Relaxed structures from a DFT study of an adlayer of atomic Cl on Al-terminated RuAl(100)

They can include metastable forms and reference structures, such as a clean host or a free molecule. Learned potentials proposed many of the starting structures, and made any amorphous part.

A slab (Al48ClRu36), relaxed in rev-vdW-DF2 with the first 48 atoms held:
85
Lattice="10.7907 0 0 -4.1503 9.9606 0 0 0 25" pbc="T T F"
Al 0 0 6
Al 4.15 0.83 6
Al 8.3 1.66 6
Al 1.66 2.49 6
Al 5.81 3.32 6
Al -0.83 4.15 6
Al 3.32 4.98 6
Al 7.471 5.81 6
Al 0.83 6.64 6
Al 4.98 7.471 6
Al -1.66 8.3 6
Al 2.49 9.131 6
Ru 2.075 0.415 7.496
Ru 6.225 1.245 7.496
Ru -0.415 2.075 7.496
Ru 3.735 2.905 7.496
Ru 7.886 3.735 7.496
Ru 1.245 4.565 7.496
Ru 5.395 5.395 7.496
Ru -1.245 6.225 7.496
Ru 2.905 7.056 7.496
Ru 7.055 7.886 7.496
Ru 0.415 8.716 7.496
Ru 4.565 9.546 7.496
Al 0 0 8.993
Al 4.15 0.83 8.993
Al 8.3 1.66 8.993
Al 1.66 2.49 8.993
Al 5.81 3.32 8.993
Al -0.83 4.15 8.993
Al 3.32 4.98 8.993
Al 7.471 5.81 8.993
Al 0.83 6.64 8.993
Al 4.98 7.471 8.993
Al -1.66 8.3 8.993
Al 2.49 9.131 8.993
Ru 2.075 0.415 10.489
Ru 6.225 1.245 10.489
Ru -0.415 2.075 10.489
Ru 3.735 2.905 10.489
Ru 7.886 3.735 10.489
Ru 1.245 4.565 10.489
Ru 5.395 5.395 10.489
Ru -1.245 6.225 10.489
Ru 2.905 7.056 10.489
Ru 7.055 7.886 10.489
Ru 0.415 8.716 10.489
Ru 4.565 9.546 10.489
Al -0.002 0.001 11.972
Al 4.149 0.828 11.971
Al 8.302 1.659 11.969
Al 1.66 2.484 11.973
Al 5.81 3.32 11.967
Al -0.83 4.156 11.973
Al 3.319 4.981 11.969
Al 7.472 5.813 11.971
Al 0.832 6.639 11.972
Al 4.986 7.473 11.973
Al -1.66 8.301 11.985
Al 2.484 9.128 11.973
Ru 2.077 0.395 13.535
Ru 6.225 1.246 13.528
Ru -0.417 2.08 13.533
Ru 3.736 2.905 13.528
Ru 7.884 3.735 13.528
Ru 1.247 4.56 13.533
Ru 5.396 5.394 13.528
Ru -1.247 6.246 13.534
Ru 2.911 7.055 13.533
Ru 7.075 7.891 13.535
Ru 0.396 8.71 13.535
Ru 4.56 9.546 13.533
Al 4.145 0.822 14.791
Al 8.3 1.66 14.798
Al 1.664 2.468 14.791
Al 5.81 3.32 14.797
Al -0.834 4.173 14.791
Al 3.32 4.98 14.798
Al 7.476 5.818 14.791
Al 0.827 6.642 14.794
Al 5.003 7.476 14.791
Al 2.468 9.125 14.791
Al -4.147 9.959 14.794
Al -1.66 8.301 15.014
Cl -1.662 8.297 17.227

A slab (Al48ClRu36), relaxed in rev-vdW-DF2 with the first 48 atoms held:
85
Lattice="10.7907 0 0 -4.1503 9.9606 0 0 0 25" pbc="T T F"
Al 0 0 6
Al 4.15 0.83 6
Al 8.3 1.66 6
Al 1.66 2.49 6
Al 5.81 3.32 6
Al -0.83 4.15 6
Al 3.32 4.98 6
Al 7.471 5.81 6
Al 0.83 6.64 6
Al 4.98 7.471 6
Al -1.66 8.3 6
Al 2.49 9.131 6
Ru 2.075 0.415 7.496
Ru 6.225 1.245 7.496
Ru -0.415 2.075 7.496
Ru 3.735 2.905 7.496
Ru 7.886 3.735 7.496
Ru 1.245 4.565 7.496
Ru 5.395 5.395 7.496
Ru -1.245 6.225 7.496
Ru 2.905 7.056 7.496
Ru 7.055 7.886 7.496
Ru 0.415 8.716 7.496
Ru 4.565 9.546 7.496
Al 0 0 8.993
Al 4.15 0.83 8.993
Al 8.3 1.66 8.993
Al 1.66 2.49 8.993
Al 5.81 3.32 8.993
Al -0.83 4.15 8.993
Al 3.32 4.98 8.993
Al 7.471 5.81 8.993
Al 0.83 6.64 8.993
Al 4.98 7.471 8.993
Al -1.66 8.3 8.993
Al 2.49 9.131 8.993
Ru 2.075 0.415 10.489
Ru 6.225 1.245 10.489
Ru -0.415 2.075 10.489
Ru 3.735 2.905 10.489
Ru 7.886 3.735 10.489
Ru 1.245 4.565 10.489
Ru 5.395 5.395 10.489
Ru -1.245 6.225 10.489
Ru 2.905 7.056 10.489
Ru 7.055 7.886 10.489
Ru 0.415 8.716 10.489
Ru 4.565 9.546 10.489
Al 0 0 11.985
Al 4.147 0.832 11.965
Al 8.314 1.647 11.966
Al 1.651 2.496 11.98
Al 5.793 3.328 11.966
Al -0.812 4.138 11.976
Al 3.32 4.98 11.985
Al 7.452 5.822 11.976
Al 0.847 6.633 11.966
Al 4.989 7.464 11.98
Al -1.674 8.313 11.966
Al 2.494 9.128 11.965
Ru 2.074 0.418 13.529
Ru 6.223 1.242 13.521
Ru 3.732 2.905 13.529
Ru 7.885 3.734 13.459
Ru -1.244 6.226 13.459
Ru 2.908 7.055 13.529
Ru 0.417 8.719 13.521
Ru 4.566 9.543 13.529
Ru -0.421 2.097 13.58
Ru 1.222 4.563 13.58
Ru 5.418 5.398 13.58
Ru 7.062 7.863 13.58
Al 0 0 14.798
Al 4.146 0.833 14.794
Al 8.287 1.678 14.78
Al 1.665 2.487 14.818
Al 5.832 3.314 14.78
Al 3.321 4.98 14.798
Al 0.809 6.647 14.78
Al 4.976 7.474 14.818
Al -1.646 8.283 14.78
Al 2.495 9.128 14.794
Al -0.901 4.198 14.898
Al 7.542 5.763 14.901
Cl 8.706 4.987 16.95

A slab (Al48ClRu36), relaxed in rev-vdW-DF2 with the first 48 atoms held:
85
Lattice="10.7907 0 0 -4.1503 9.9606 0 0 0 25" pbc="T T F"
Al 0 0 6
Al 4.15 0.83 6
Al 8.3 1.66 6
Al 1.66 2.49 6
Al 5.81 3.32 6
Al -0.83 4.15 6
Al 3.32 4.98 6
Al 7.471 5.81 6
Al 0.83 6.64 6
Al 4.98 7.471 6
Al -1.66 8.3 6
Al 2.49 9.131 6
Ru 2.075 0.415 7.496
Ru 6.225 1.245 7.496
Ru -0.415 2.075 7.496
Ru 3.735 2.905 7.496
Ru 7.886 3.735 7.496
Ru 1.245 4.565 7.496
Ru 5.395 5.395 7.496
Ru -1.245 6.225 7.496
Ru 2.905 7.056 7.496
Ru 7.055 7.886 7.496
Ru 0.415 8.716 7.496
Ru 4.565 9.546 7.496
Al 0 0 8.993
Al 4.15 0.83 8.993
Al 8.3 1.66 8.993
Al 1.66 2.49 8.993
Al 5.81 3.32 8.993
Al -0.83 4.15 8.993
Al 3.32 4.98 8.993
Al 7.471 5.81 8.993
Al 0.83 6.64 8.993
Al 4.98 7.471 8.993
Al -1.66 8.3 8.993
Al 2.49 9.131 8.993
Ru 2.075 0.415 10.489
Ru 6.225 1.245 10.489
Ru -0.415 2.075 10.489
Ru 3.735 2.905 10.489
Ru 7.886 3.735 10.489
Ru 1.245 4.565 10.489
Ru 5.395 5.395 10.489
Ru -1.245 6.225 10.489
Ru 2.905 7.056 10.489
Ru 7.055 7.886 10.489
Ru 0.415 8.716 10.489
Ru 4.565 9.546 10.489
Al 0.001 -0.001 11.969
Al 4.15 0.823 11.973
Al 8.3 1.66 11.967
Al 1.66 2.497 11.973
Al 5.809 3.321 11.969
Al -0.828 4.153 11.971
Al 3.321 4.979 11.972
Al 7.476 5.813 11.973
Al 0.83 6.64 11.986
Al 4.974 7.467 11.973
Al -1.662 8.301 11.972
Al 2.488 9.127 11.971
Ru 2.072 0.42 13.533
Ru 6.226 1.244 13.527
Ru -0.416 2.075 13.527
Ru 3.738 2.9 13.532
Ru 7.886 3.734 13.527
Ru 1.243 4.586 13.536
Ru 5.401 5.394 13.533
Ru -1.226 6.232 13.536
Ru 2.885 7.049 13.536
Ru 7.049 7.886 13.532
Ru 0.417 8.695 13.536
Ru 4.564 9.546 13.527
Al -0.001 0 14.798
Al 4.154 0.807 14.79
Al 8.3 1.66 14.796
Al 1.656 2.513 14.79
Al 5.811 3.319 14.798
Al -0.825 4.158 14.79
Al 3.317 4.982 14.793
Al 7.493 5.815 14.79
Al 4.958 7.465 14.79
Al -1.658 8.299 14.793
Al 2.485 9.123 14.79
Al 0.83 6.64 15.015
Cl 0.83 6.64 17.228

A slab (Al48Cl4Ru36), relaxed in rev-vdW-DF2 with the first 48 atoms held:
88
Lattice="10.7907 0 0 -4.1503 9.9606 0 0 0 25" pbc="T T F"
Al 0 0 6
Al 4.15 0.83 6
Al 8.3 1.66 6
Al 1.66 2.49 6
Al 5.81 3.32 6
Al -0.83 4.15 6
Al 3.32 4.98 6
Al 7.471 5.81 6
Al 0.83 6.64 6
Al 4.98 7.471 6
Al -1.66 8.3 6
Al 2.49 9.131 6
Ru 2.075 0.415 7.496
Ru 6.225 1.245 7.496
Ru -0.415 2.075 7.496
Ru 3.735 2.905 7.496
Ru 7.886 3.735 7.496
Ru 1.245 4.565 7.496
Ru 5.395 5.395 7.496
Ru -1.245 6.225 7.496
Ru 2.905 7.056 7.496
Ru 7.055 7.886 7.496
Ru 0.415 8.716 7.496
Ru 4.565 9.546 7.496
Al 0 0 8.993
Al 4.15 0.83 8.993
Al 8.3 1.66 8.993
Al 1.66 2.49 8.993
Al 5.81 3.32 8.993
Al -0.83 4.15 8.993
Al 3.32 4.98 8.993
Al 7.471 5.81 8.993
Al 0.83 6.64 8.993
Al 4.98 7.471 8.993
Al -1.66 8.3 8.993
Al 2.49 9.131 8.993
Ru 2.075 0.415 10.489
Ru 6.225 1.245 10.489
Ru -0.415 2.075 10.489
Ru 3.735 2.905 10.489
Ru 7.886 3.735 10.489
Ru 1.245 4.565 10.489
Ru 5.395 5.395 10.489
Ru -1.245 6.225 10.489
Ru 2.905 7.056 10.489
Ru 7.055 7.886 10.489
Ru 0.415 8.716 10.489
Ru 4.565 9.546 10.489
Al 4.164 0.827 12
Al 8.285 1.685 11.96
Al 1.682 2.462 11.981
Al 5.792 3.325 12.001
Al -0.857 4.166 11.964
Al 3.349 4.958 11.982
Al 7.46 5.817 11.997
Al 0.802 6.65 11.982
Al 5.016 7.448 11.978
Al -1.648 8.294 12.012
Al 2.453 9.153 11.978
Al -4.123 9.956 11.96
Ru 1.245 4.533 13.447
Ru 2.906 7.059 13.418
Ru 4.571 9.554 13.422
Ru 2.091 0.394 13.522
Ru -0.399 2.085 13.495
Ru 7.868 3.746 13.529
Ru 6.237 1.229 13.574
Ru 3.7 2.917 13.588
Ru 5.357 5.42 13.627
Ru -1.228 6.249 13.568
Ru 7.054 7.895 13.563
Ru 0.434 8.681 13.621
Al 0.005 0.015 14.771
Al 4.144 0.821 14.817
Al 8.335 1.657 14.767
Al 5.789 3.315 14.821
Al -0.82 4.158 14.768
Al 7.477 5.826 14.818
Al 3.228 5.029 14.902
Al 0.896 6.576 14.904
Al 4.926 7.54 14.889
Al 2.56 9.083 14.888
Al 1.642 2.447 14.984
Al -1.661 8.303 15.037
Cl 1.951 5.745 16.86
Cl 3.888 8.497 16.861
Cl 1.437 2.205 17.148
Cl -1.693 8.205 17.217

A slab (Al48Cl4Ru36), relaxed in rev-vdW-DF2 with the first 48 atoms held:
88
Lattice="10.7907 0 0 -4.1503 9.9606 0 0 0 25" pbc="T T F"
Al 0 0 6
Al 4.15 0.83 6
Al 8.3 1.66 6
Al 1.66 2.49 6
Al 5.81 3.32 6
Al -0.83 4.15 6
Al 3.32 4.98 6
Al 7.471 5.81 6
Al 0.83 6.64 6
Al 4.98 7.471 6
Al -1.66 8.3 6
Al 2.49 9.131 6
Ru 2.075 0.415 7.496
Ru 6.225 1.245 7.496
Ru -0.415 2.075 7.496
Ru 3.735 2.905 7.496
Ru 7.886 3.735 7.496
Ru 1.245 4.565 7.496
Ru 5.395 5.395 7.496
Ru -1.245 6.225 7.496
Ru 2.905 7.056 7.496
Ru 7.055 7.886 7.496
Ru 0.415 8.716 7.496
Ru 4.565 9.546 7.496
Al 0 0 8.993
Al 4.15 0.83 8.993
Al 8.3 1.66 8.993
Al 1.66 2.49 8.993
Al 5.81 3.32 8.993
Al -0.83 4.15 8.993
Al 3.32 4.98 8.993
Al 7.471 5.81 8.993
Al 0.83 6.64 8.993
Al 4.98 7.471 8.993
Al -1.66 8.3 8.993
Al 2.49 9.131 8.993
Ru 2.075 0.415 10.489
Ru 6.225 1.245 10.489
Ru -0.415 2.075 10.489
Ru 3.735 2.905 10.489
Ru 7.886 3.735 10.489
Ru 1.245 4.565 10.489
Ru 5.395 5.395 10.489
Ru -1.245 6.225 10.489
Ru 2.905 7.056 10.489
Ru 7.055 7.886 10.489
Ru 0.415 8.716 10.489
Ru 4.565 9.546 10.489
Al 4.158 0.848 11.967
Al 8.301 1.66 12.005
Al 1.648 2.504 11.999
Al 5.811 3.307 11.983
Al -0.826 4.157 11.989
Al 3.321 4.963 11.969
Al 7.488 5.805 11.999
Al 0.815 6.618 11.982
Al 4.994 7.484 11.967
Al -1.676 8.295 11.969
Al 2.5 9.146 11.974
Al 6.628 9.956 11.983
Ru 2.071 0.437 13.522
Ru -0.419 2.073 13.54
Ru 3.716 2.901 13.524
Ru 7.885 3.73 13.54
Ru 5.417 5.4 13.522
Ru 2.907 7.051 13.454
Ru 7.059 7.866 13.524
Ru 0.41 8.716 13.454
Ru 6.248 1.22 13.568
Ru 1.251 4.578 13.574
Ru -1.236 6.235 13.574
Ru 4.534 9.557 13.568
Al 4.158 0.826 14.78
Al 5.8 3.308 14.791
Al -0.834 4.145 14.813
Al 3.342 4.99 14.783
Al 4.973 7.476 14.78
Al -1.66 8.325 14.783
Al 6.634 9.947 14.791
Al 0.863 6.69 14.902
Al 2.447 9.067 14.907
Al 8.309 1.673 15.029
Al 1.645 2.497 15.006
Al 7.482 5.799 15.006
Cl 1.658 7.882 16.875
Cl 8.291 1.647 17.202
Cl 1.712 2.439 17.184
Cl 7.404 5.839 17.184

A slab (Al48Cl4Ru36), relaxed in rev-vdW-DF2 with the first 48 atoms held:
88
Lattice="10.7907 0 0 -4.1503 9.9606 0 0 0 25" pbc="T T F"
Al 0 0 6
Al 4.15 0.83 6
Al 8.3 1.66 6
Al 1.66 2.49 6
Al 5.81 3.32 6
Al -0.83 4.15 6
Al 3.32 4.98 6
Al 7.471 5.81 6
Al 0.83 6.64 6
Al 4.98 7.471 6
Al -1.66 8.3 6
Al 2.49 9.131 6
Ru 2.075 0.415 7.496
Ru 6.225 1.245 7.496
Ru -0.415 2.075 7.496
Ru 3.735 2.905 7.496
Ru 7.886 3.735 7.496
Ru 1.245 4.565 7.496
Ru 5.395 5.395 7.496
Ru -1.245 6.225 7.496
Ru 2.905 7.056 7.496
Ru 7.055 7.886 7.496
Ru 0.415 8.716 7.496
Ru 4.565 9.546 7.496
Al 0 0 8.993
Al 4.15 0.83 8.993
Al 8.3 1.66 8.993
Al 1.66 2.49 8.993
Al 5.81 3.32 8.993
Al -0.83 4.15 8.993
Al 3.32 4.98 8.993
Al 7.471 5.81 8.993
Al 0.83 6.64 8.993
Al 4.98 7.471 8.993
Al -1.66 8.3 8.993
Al 2.49 9.131 8.993
Ru 2.075 0.415 10.489
Ru 6.225 1.245 10.489
Ru -0.415 2.075 10.489
Ru 3.735 2.905 10.489
Ru 7.886 3.735 10.489
Ru 1.245 4.565 10.489
Ru 5.395 5.395 10.489
Ru -1.245 6.225 10.489
Ru 2.905 7.056 10.489
Ru 7.055 7.886 10.489
Ru 0.415 8.716 10.489
Ru 4.565 9.546 10.489
Al 4.171 0.842 12.005
Al 8.268 1.683 11.963
Al 1.686 2.483 11.969
Al 5.786 3.32 12.015
Al -0.86 4.178 11.966
Al 3.355 4.944 11.993
Al 7.463 5.824 12.007
Al 0.797 6.63 11.972
Al 5.023 7.447 11.986
Al -1.66 8.284 12.005
Al 2.478 9.162 11.964
Al -4.13 9.942 11.953
Ru 1.245 4.534 13.444
Ru 2.903 7.058 13.414
Ru 4.579 9.556 13.425
Ru 2.085 0.426 13.473
Ru -0.409 2.084 13.464
Ru 7.867 3.746 13.535
Ru 0.461 8.682 13.521
Ru 6.209 1.216 13.614
Ru 3.694 2.886 13.642
Ru 5.359 5.417 13.633
Ru -1.224 6.26 13.615
Ru 7.061 7.901 13.61
Al 0.012 0.038 14.765
Al 8.326 1.652 14.761
Al 5.788 3.314 14.837
Al -0.81 4.144 14.769
Al 7.473 5.818 14.838
Al 4.108 0.749 14.93
Al 3.227 5.021 14.901
Al 0.907 6.579 14.888
Al 4.916 7.538 14.895
Al -1.611 8.378 14.929
Al 2.57 9.082 14.874
Al 1.611 2.466 14.979
Cl 1.945 5.769 16.866
Cl 3.897 8.487 16.868
Cl -0.771 9.427 16.913
Cl 1.141 2.293 17.124

A slab (Al48Cl4Ru36), relaxed in rev-vdW-DF2 with the first 48 atoms held:
88
Lattice="10.7907 0 0 -4.1503 9.9606 0 0 0 25" pbc="T T F"
Al 0 0 6
Al 4.15 0.83 6
Al 8.3 1.66 6
Al 1.66 2.49 6
Al 5.81 3.32 6
Al -0.83 4.15 6
Al 3.32 4.98 6
Al 7.471 5.81 6
Al 0.83 6.64 6
Al 4.98 7.471 6
Al -1.66 8.3 6
Al 2.49 9.131 6
Ru 2.075 0.415 7.496
Ru 6.225 1.245 7.496
Ru -0.415 2.075 7.496
Ru 3.735 2.905 7.496
Ru 7.886 3.735 7.496
Ru 1.245 4.565 7.496
Ru 5.395 5.395 7.496
Ru -1.245 6.225 7.496
Ru 2.905 7.056 7.496
Ru 7.055 7.886 7.496
Ru 0.415 8.716 7.496
Ru 4.565 9.546 7.496
Al 0 0 8.993
Al 4.15 0.83 8.993
Al 8.3 1.66 8.993
Al 1.66 2.49 8.993
Al 5.81 3.32 8.993
Al -0.83 4.15 8.993
Al 3.32 4.98 8.993
Al 7.471 5.81 8.993
Al 0.83 6.64 8.993
Al 4.98 7.471 8.993
Al -1.66 8.3 8.993
Al 2.49 9.131 8.993
Ru 2.075 0.415 10.489
Ru 6.225 1.245 10.489
Ru -0.415 2.075 10.489
Ru 3.735 2.905 10.489
Ru 7.886 3.735 10.489
Ru 1.245 4.565 10.489
Ru 5.395 5.395 10.489
Ru -1.245 6.225 10.489
Ru 2.905 7.056 10.489
Ru 7.055 7.886 10.489
Ru 0.415 8.716 10.489
Ru 4.565 9.546 10.489
Al 10.771 0.008 11.97
Al 4.167 0.829 11.99
Al 8.301 1.66 12.007
Al 1.643 2.491 11.99
Al 5.83 3.312 11.97
Al -0.814 4.145 11.986
Al 3.306 4.997 11.979
Al 7.469 5.801 11.971
Al 0.83 6.64 11.986
Al 4.982 7.48 11.971
Al -1.646 8.284 11.979
Al 2.474 9.136 11.986
Ru 2.078 0.386 13.469
Ru 3.732 2.935 13.469
Ru 7.9 3.717 13.534
Ru 5.379 5.395 13.512
Ru -1.247 6.227 13.513
Ru 2.907 7.054 13.512
Ru 7.072 7.886 13.513
Ru 4.551 9.563 13.534
Ru 6.213 1.244 13.573
Ru -0.403 2.076 13.573
Ru 1.281 4.542 13.584
Ru 0.379 8.739 13.584
Al 5.802 3.329 14.782
Al -0.817 4.164 14.811
Al 7.464 5.798 14.784
Al 0.83 6.64 14.791
Al 4.987 7.483 14.783
Al 2.477 9.117 14.811
Al -4.142 9.951 14.782
Al 4.088 0.894 14.908
Al 1.722 2.427 14.909
Al 8.301 1.66 15.015
Al 3.336 5.006 14.997
Al -1.676 8.275 14.997
Cl 2.904 1.661 16.864
Cl 8.301 1.66 17.199
Cl 3.462 5.268 17.164
Cl -1.8 8.015 17.164

A slab (Al48Cl6Ru36), relaxed in rev-vdW-DF2 with the first 48 atoms held:
90
Lattice="10.7907 0 0 -4.1503 9.9606 0 0 0 25" pbc="T T F"
Al 0 0 6
Al 4.15 0.83 6
Al 8.3 1.66 6
Al 1.66 2.49 6
Al 5.81 3.32 6
Al -0.83 4.15 6
Al 3.32 4.98 6
Al 7.471 5.81 6
Al 0.83 6.64 6
Al 4.98 7.471 6
Al -1.66 8.3 6
Al 2.49 9.131 6
Ru 2.075 0.415 7.496
Ru 6.225 1.245 7.496
Ru -0.415 2.075 7.496
Ru 3.735 2.905 7.496
Ru 7.886 3.735 7.496
Ru 1.245 4.565 7.496
Ru 5.395 5.395 7.496
Ru -1.245 6.225 7.496
Ru 2.905 7.056 7.496
Ru 7.055 7.886 7.496
Ru 0.415 8.716 7.496
Ru 4.565 9.546 7.496
Al 0 0 8.993
Al 4.15 0.83 8.993
Al 8.3 1.66 8.993
Al 1.66 2.49 8.993
Al 5.81 3.32 8.993
Al -0.83 4.15 8.993
Al 3.32 4.98 8.993
Al 7.471 5.81 8.993
Al 0.83 6.64 8.993
Al 4.98 7.471 8.993
Al -1.66 8.3 8.993
Al 2.49 9.131 8.993
Ru 2.075 0.415 10.489
Ru 6.225 1.245 10.489
Ru -0.415 2.075 10.489
Ru 3.735 2.905 10.489
Ru 7.886 3.735 10.489
Ru 1.245 4.565 10.489
Ru 5.395 5.395 10.489
Ru -1.245 6.225 10.489
Ru 2.905 7.056 10.489
Ru 7.055 7.886 10.489
Ru 0.415 8.716 10.489
Ru 4.565 9.546 10.489
Al 4.135 0.833 11.981
Al 8.312 1.667 11.96
Al 1.668 2.473 12
Al 5.759 3.341 12.008
Al -0.833 4.153 11.968
Al 3.353 4.947 12.008
Al 7.438 5.843 12.008
Al 0.833 6.638 11.968
Al 5.032 7.449 12.008
Al -1.668 8.318 12
Al 2.479 9.124 11.96
Al -4.135 9.958 11.981
Ru 7.861 3.747 13.422
Ru 2.93 7.044 13.422
Ru 2.075 0.415 13.508
Ru 6.224 1.215 13.459
Ru 1.219 4.525 13.482
Ru -1.219 6.265 13.482
Ru 4.566 9.575 13.459
Ru -0.441 2.11 13.573
Ru 3.72 2.917 13.63
Ru 7.071 7.874 13.63
Ru 0.441 8.68 13.573
Ru 5.395 5.395 13.713
Al 0.004 0.024 14.792
Al 4.146 0.807 14.792
Al 8.239 1.709 14.858
Al 5.86 3.252 14.921
Al -0.899 4.204 14.874
Al 3.232 5.021 14.929
Al 7.559 5.769 14.929
Al 0.899 6.587 14.874
Al 4.93 7.539 14.921
Al 2.552 9.082 14.858
Al 1.637 2.452 15.01
Al -1.637 8.339 15.01
Cl 6.939 2.276 16.846
Cl -1.926 5.03 16.841
Cl 1.926 5.761 16.841
Cl 3.853 8.515 16.846
Cl 1.41 2.235 17.163
Cl -1.409 8.556 17.163

A slab (Al48Cl6Ru36), relaxed in rev-vdW-DF2 with the first 48 atoms held:
90
Lattice="10.7907 0 0 -4.1503 9.9606 0 0 0 25" pbc="T T F"
Al 0 0 6
Al 4.15 0.83 6
Al 8.3 1.66 6
Al 1.66 2.49 6
Al 5.81 3.32 6
Al -0.83 4.15 6
Al 3.32 4.98 6
Al 7.471 5.81 6
Al 0.83 6.64 6
Al 4.98 7.471 6
Al -1.66 8.3 6
Al 2.49 9.131 6
Ru 2.075 0.415 7.496
Ru 6.225 1.245 7.496
Ru -0.415 2.075 7.496
Ru 3.735 2.905 7.496
Ru 7.886 3.735 7.496
Ru 1.245 4.565 7.496
Ru 5.395 5.395 7.496
Ru -1.245 6.225 7.496
Ru 2.905 7.056 7.496
Ru 7.055 7.886 7.496
Ru 0.415 8.716 7.496
Ru 4.565 9.546 7.496
Al 0 0 8.993
Al 4.15 0.83 8.993
Al 8.3 1.66 8.993
Al 1.66 2.49 8.993
Al 5.81 3.32 8.993
Al -0.83 4.15 8.993
Al 3.32 4.98 8.993
Al 7.471 5.81 8.993
Al 0.83 6.64 8.993
Al 4.98 7.471 8.993
Al -1.66 8.3 8.993
Al 2.49 9.131 8.993
Ru 2.075 0.415 10.489
Ru 6.225 1.245 10.489
Ru -0.415 2.075 10.489
Ru 3.735 2.905 10.489
Ru 7.886 3.735 10.489
Ru 1.245 4.565 10.489
Ru 5.395 5.395 10.489
Ru -1.245 6.225 10.489
Ru 2.905 7.056 10.489
Ru 7.055 7.886 10.489
Ru 0.415 8.716 10.489
Ru 4.565 9.546 10.489
Al 4.136 0.841 11.976
Al 8.283 1.681 11.979
Al 1.667 2.499 11.976
Al 5.797 3.328 12.008
Al -0.818 4.16 11.972
Al 3.356 4.942 12.002
Al 7.443 5.849 12.013
Al 0.808 6.626 11.958
Al 5.009 7.461 12.012
Al -1.672 8.29 11.991
Al 2.514 9.12 11.967
Al 6.64 9.95 11.978
Ru 2.05 0.409 13.472
Ru 6.198 1.193 13.506
Ru -0.447 2.06 13.53
Ru 7.879 3.78 13.48
Ru 1.275 4.563 13.511
Ru 2.913 7.011 13.461
Ru 0.453 8.718 13.472
Ru 4.584 9.591 13.488
Ru 3.769 2.875 13.596
Ru 5.398 5.395 13.63
Ru -1.278 6.25 13.552
Ru 7.05 7.921 13.616
Al 1.652 2.473 14.786
Al -0.822 4.159 14.766
Al 0.828 6.636 14.753
Al 4.098 0.763 14.911
Al 8.229 1.71 14.892
Al 5.879 3.27 14.929
Al 4.918 7.524 14.912
Al -1.614 8.363 14.916
Al 2.562 9.069 14.87
Al -0.003 0.029 15.006
Al 3.331 4.94 15.019
Al 7.457 5.857 15.041
Cl 3.607 8.36 16.84
Cl 7.062 2.383 16.858
Cl -0.687 9.527 16.861
Cl -0.022 0.431 17.143
Cl 3.142 4.749 17.176
Cl 7.619 5.991 17.201

A slab (Al48Cl6Ru36), relaxed in rev-vdW-DF2 with the first 48 atoms held:
90
Lattice="10.7907 0 0 -4.1503 9.9606 0 0 0 25" pbc="T T F"
Al 0 0 6
Al 4.15 0.83 6
Al 8.3 1.66 6
Al 1.66 2.49 6
Al 5.81 3.32 6
Al -0.83 4.15 6
Al 3.32 4.98 6
Al 7.471 5.81 6
Al 0.83 6.64 6
Al 4.98 7.471 6
Al -1.66 8.3 6
Al 2.49 9.131 6
Ru 2.075 0.415 7.496
Ru 6.225 1.245 7.496
Ru -0.415 2.075 7.496
Ru 3.735 2.905 7.496
Ru 7.886 3.735 7.496
Ru 1.245 4.565 7.496
Ru 5.395 5.395 7.496
Ru -1.245 6.225 7.496
Ru 2.905 7.056 7.496
Ru 7.055 7.886 7.496
Ru 0.415 8.716 7.496
Ru 4.565 9.546 7.496
Al 0 0 8.993
Al 4.15 0.83 8.993
Al 8.3 1.66 8.993
Al 1.66 2.49 8.993
Al 5.81 3.32 8.993
Al -0.83 4.15 8.993
Al 3.32 4.98 8.993
Al 7.471 5.81 8.993
Al 0.83 6.64 8.993
Al 4.98 7.471 8.993
Al -1.66 8.3 8.993
Al 2.49 9.131 8.993
Ru 2.075 0.415 10.489
Ru 6.225 1.245 10.489
Ru -0.415 2.075 10.489
Ru 3.735 2.905 10.489
Ru 7.886 3.735 10.489
Ru 1.245 4.565 10.489
Ru 5.395 5.395 10.489
Ru -1.245 6.225 10.489
Ru 2.905 7.056 10.489
Ru 7.055 7.886 10.489
Ru 0.415 8.716 10.489
Ru 4.565 9.546 10.489
Al 4.139 0.843 11.988
Al 8.295 1.668 11.967
Al 1.671 2.487 11.992
Al 5.757 3.334 12.022
Al -0.838 4.157 11.967
Al 3.359 4.933 12.019
Al 7.438 5.846 12.014
Al 0.831 6.624 11.958
Al 5.037 7.448 12.012
Al -1.675 8.313 11.99
Al 2.496 9.136 11.951
Al -4.14 9.954 11.975
Ru 7.861 3.751 13.433
Ru 2.929 7.043 13.415
Ru 2.072 0.437 13.476
Ru 6.199 1.206 13.495
Ru 1.221 4.524 13.478
Ru -1.217 6.27 13.492
Ru 0.46 8.683 13.499
Ru 4.575 9.578 13.458
Ru -0.448 2.111 13.559
Ru 3.72 2.882 13.679
Ru 5.397 5.391 13.716
Ru 7.075 7.881 13.659
Al 0.011 0.037 14.79
Al 0.905 6.588 14.85
Al 2.561 9.083 14.841
Al 4.114 0.744 14.911
Al 8.23 1.709 14.86
Al 5.863 3.249 14.941
Al -0.897 4.208 14.869
Al 3.232 5.013 14.924
Al 7.557 5.775 14.943
Al 4.924 7.535 14.922
Al -1.602 8.374 14.909
Al 1.616 2.468 15.008
Cl 1.914 5.777 16.84
Cl 3.854 8.508 16.846
Cl 6.984 2.301 16.868
Cl -1.949 5.144 16.868
Cl -0.729 9.4 16.879
Cl 1.218 2.268 17.15
